Relaxed structures: P63mc CdSe(10-10) on P42/mnm GeO2(100)

2 cells of CdSe(10-10) on 5 of GeO2(100), with [1-210] along [010]; the film is strained by +2.0% and +1.6% in the plane and −1.8% along its normal. The learned potential PET-MAD placed the film on the substrate, for up to three pairs of terminations. DFT then relaxed up to 6 Å on each side of the interface, with the rest of the substrate held and the rest of the film rigid, and the same atoms of each slab alone.

The strained slab of P63mc CdSe(10-10) alone (24 Cd and 24 Se atoms), relaxed in r2SCAN+rVV10:
48
Lattice="0 4.3996 0 -14.3764 0 0 0 0 33.6" pbc="T T F"
Se -11.567 1.644 6.872
Se -4.379 1.644 6.873
Cd -1.969 1.647 7.649
Cd -9.158 1.646 7.651
Cd -12.257 3.844 8.149
Cd -5.069 3.843 8.149
Se -7.824 3.846 8.2
Se -0.637 3.846 8.198
Se -11.368 3.843 10.688
Cd -8.696 3.844 10.725
Se -4.18 3.843 10.689
Cd -1.507 3.844 10.724
Cd -12.257 1.641 11.884
Se -7.746 1.646 11.864
Cd -5.068 1.641 11.884
Se -0.558 1.646 11.864
Se -11.339 1.642 14.372
Cd -8.663 1.646 14.352
Se -4.151 1.642 14.372
Cd -1.474 1.646 14.352
Se -7.746 3.846 15.544
Se -0.558 3.846 15.544
Cd -12.257 3.841 15.564
Cd -5.068 3.841 15.564
Cd -8.663 3.846 18.032
Cd -1.474 3.846 18.032
Se -11.339 3.842 18.052
Se -4.151 3.842 18.052
Cd -12.257 1.641 19.244
Se -7.746 1.646 19.224
Cd -5.068 1.641 19.244
Se -0.558 1.646 19.224
Se -11.339 1.642 21.732
Cd -8.663 1.646 21.712
Se -4.151 1.642 21.732
Cd -1.474 1.646 21.712
Cd -12.288 3.841 22.873
Se -7.774 3.846 22.91
Cd -5.1 3.841 22.873
Se -0.586 3.846 22.91
Se -11.417 3.843 25.4
Cd -8.662 3.844 25.447
Se -4.229 3.843 25.4
Cd -1.474 3.844 25.447
Cd -12.755 1.642 25.949
Cd -5.567 1.642 25.949
Se -7.977 1.644 26.728
Se -0.789 1.644 26.728
